Relaxed surfaces of NbV3O10 (Pmn21)

Miller indices refer to the conventional cell with roughly a = 6.6 Å, b = 7.8 Å, c = 7.7 Å. A slab's termination, or an adsorbate's site, needn't be the most stable one. Unless it was free, the lattice is the bulk crystal's, which may come from another functional.

A (010) slab (4 Nb, 40 O and 12 V atoms), relaxed in r2SCAN with the first 28 atoms held:
56
Lattice="6.637 0 0 0 7.7409 0 0 0 31.0121" pbc="T T F"
O 3.318 0.112 12.149
V 0 0.958 12.656
O 1.431 1.887 12.705
O 5.206 1.887 12.705
O 0 5.286 12.729
V 3.318 1.892 12.949
O 3.318 3.702 13.242
O 0 7.573 13.966
V 0 5.763 14.259
O 3.318 1.416 14.478
O 1.888 5.758 14.503
O 4.749 5.758 14.503
V 3.318 4.828 14.552
O 0 3.982 15.059
O 3.318 3.87 15.953
O 1.389 1.943 16.369
O 5.248 1.943 16.369
V 0 2.935 16.376
O 0 6.315 16.407
Nb 3.318 2.005 16.785
O 3.318 0.046 17.099
O 0 3.917 17.778
Nb 0 5.875 18.092
O 3.318 2.445 18.469
O 1.93 5.814 18.508
O 4.707 5.814 18.508
V 3.318 6.806 18.5
O 0 0 18.923
O 0 4.106 7.17
O 1.632 2.268 8.311
O 5.005 2.268 8.311
V 0 3.079 8.354
O 0 6.609 8.813
Nb 3.318 1.859 9.094
O 3.318 7.73 9.394
O 0 3.983 9.824
Nb 0 5.885 10.349
O 3.318 2.479 10.717
O 1.944 5.784 10.836
O 4.693 5.784 10.836
V 3.318 6.766 10.863
O 0 0.005 11.276
O 3.318 0.091 19.829
V 0 0.965 20.317
O 1.412 1.892 20.411
O 5.225 1.892 20.411
O 0 5.218 20.367
V 3.318 1.85 20.69
O 3.318 3.661 21.086
O 0 7.549 21.66
V 0 5.8 21.862
O 3.318 1.259 22.136
V 3.318 4.66 22.489
O 1.608 5.406 22.525
O 5.029 5.406 22.525
O 3.318 3.683 23.71

A (100) slab (4 Nb, 40 O and 12 V atoms), relaxed in r2SCAN:
56
Lattice="7.6688 0 0 0 7.7409 0 0 0 27.5973" pbc="T T F"
O 6.564 5.608 7.268
O 3.086 5.892 7.452
O 0.412 3.535 8.224
O 1.539 0.219 8.38
O 4.33 0.392 8.404
O 5.289 3.444 8.407
V 6.659 4.581 8.452
V 2.989 6.972 8.586
Nb 0.71 1.832 9.049
O 2.937 2.484 8.952
O 6.703 1.352 9.117
V 4.488 2.022 9.104
O 6.741 5.441 10
O 3.001 6.156 10.178
O 4.648 1.901 10.854
O 1.06 2.052 10.91
O 1.132 5.311 11.941
Nb 7.097 5.645 11.89
V 3.275 6.01 11.931
O 4.835 6.397 11.973
O 7.372 7.622 12.014
O 3.529 4.173 12.086
V 4.747 2.981 12.25
O 6.223 3.804 12.167
O 2.416 7.736 12.209
V 1.021 0.938 12.256
O 0.893 1.813 13.688
O 4.613 2.122 13.671
O 6.776 5.684 13.909
O 3.056 5.993 13.926
V 6.648 4.808 15.342
V 2.922 6.851 15.348
O 5.252 3.866 15.389
O 1.445 7.674 15.43
O 4.14 0.302 15.512
O 2.834 2.526 15.624
O 0.297 3.752 15.583
O 6.536 1.441 15.656
Nb 0.572 1.774 15.708
V 4.394 2.139 15.666
O 3.021 5.771 16.743
O 6.609 5.922 16.687
O 4.667 2.286 17.42
O 0.928 1.571 17.597
O 0.966 5.222 18.481
Nb 6.959 5.702 18.548
V 3.181 5.892 18.493
O 4.731 6.354 18.646
V 4.679 3.102 19.011
V 1.01 0.711 19.146
O 6.129 4.089 19.217
O 3.338 4.263 19.194
O 2.38 7.315 19.19
O 7.256 7.405 19.373
O 4.583 2.021 20.146
O 1.104 1.738 20.329

A (011) slab (4 Nb, 40 O and 12 V atoms), relaxed in r2SCAN with the first 23 atoms held:
56
Lattice="6.637 0 0 0 10.8964 0 0 0 26.3053" pbc="T T F"
O 3.318 3.795 10.795
V 0 6.331 10.923
O 3.318 9.301 10.895
O 1.888 6.156 11.093
O 4.749 6.156 11.093
O 3.318 1.011 11.579
V 0 9.546 11.85
O 0 7.823 11.989
O 0 2.544 12.123
O 1.431 10.171 12.539
O 5.206 10.171 12.539
V 3.318 10.003 12.716
O 0 5.212 12.838
O 3.318 8.588 13.467
Nb 0 3.714 13.725
O 1.93 3.377 13.977
O 4.707 3.377 13.977
O 3.318 0.186 14.198
O 3.318 5.771 14.365
V 3.318 4.088 14.67
O 0 1.672 14.949
O 1.389 7.632 15.181
O 5.248 7.632 15.181
O 0 8.375 6.681
Nb 0 8.597 8.359
O 1.914 8.974 8.508
O 4.723 8.974 8.508
O 3.318 5.692 8.789
O 3.318 0.398 8.906
V 3.318 9.633 9.23
O 0 6.917 9.332
O 1.402 2.191 9.672
O 5.235 2.191 9.672
Nb 3.318 1.979 10.155
O 0 9.874 10.213
O 0 4.503 10.291
V 0 2.833 10.426
V 3.318 5.496 10.366
Nb 3.318 7.445 15.357
O 0 4.386 15.67
V 3.318 0.094 15.931
V 0 8.263 16.043
O 0 10.032 16.048
O 3.318 9.308 16.172
V 0 0.913 16.341
O 3.318 3.859 16.308
O 1.899 0.774 16.595
O 4.738 0.774 16.595
O 3.318 6.642 17.061
V 0 4.055 17.326
O 0 2.336 17.517
O 0 7.699 17.52
O 1.482 4.661 17.969
O 5.155 4.661 17.969
V 3.318 5.139 17.992
O 3.318 5.526 19.507

A (001) slab (4 Nb, 40 O and 12 V atoms), relaxed in r2SCAN with the first 22 atoms held:
56
Lattice="6.637 0 0 0 7.6688 0 0 0 30.2111" pbc="T T F"
O 3.318 6.638 11.762
V 0 1.062 12.253
O 3.318 4.197 13.02
O 3.318 1.485 13.188
O 0 7.329 13.234
O 0 2.38 13.3
V 3.318 2.886 14.146
O 0 4.709 14.604
O 1.888 2.935 15.075
O 4.749 2.935 15.075
V 0 3.179 15.08
O 1.93 6.599 15.131
O 4.707 6.599 15.131
Nb 0 7.015 15.192
O 0 1.031 15.633
V 3.318 6.607 16.123
O 0 3.472 16.89
O 3.318 0.339 17.105
O 0 6.184 17.058
O 3.318 5.289 17.17
V 0 4.783 18.016
O 3.318 2.96 18.474
O 1.812 6.542 7.423
O 4.825 6.542 7.423
O 0 1.032 7.855
Nb 0 7.017 8.057
V 3.318 6.555 8.315
O 0 4.559 8.825
O 3.318 0.256 9.339
O 3.318 5.286 9.374
O 0 6.842 9.96
V 0 5.093 10.345
O 3.318 2.924 10.716
V 3.318 4.452 11.2
O 1.481 4.73 11.17
O 5.156 4.73 11.17
Nb 3.318 0.65 11.303
O 1.409 1.128 11.292
O 5.228 1.128 11.292
V 3.318 4.505 18.899
O 1.457 4.775 18.922
O 5.18 4.775 18.922
Nb 3.318 0.608 19.069
O 1.414 0.998 19.088
O 5.223 0.998 19.088
O 3.318 6.598 19.53
V 0 1.301 20.029
O 0 3.046 20.508
O 3.318 4.168 20.785
O 3.318 1.555 20.961
O 0 0.501 21.4
V 3.318 2.922 21.912
V 0 3.439 22.202
O 0 5 22.245
O 1.726 2.972 22.729
O 4.91 2.972 22.729
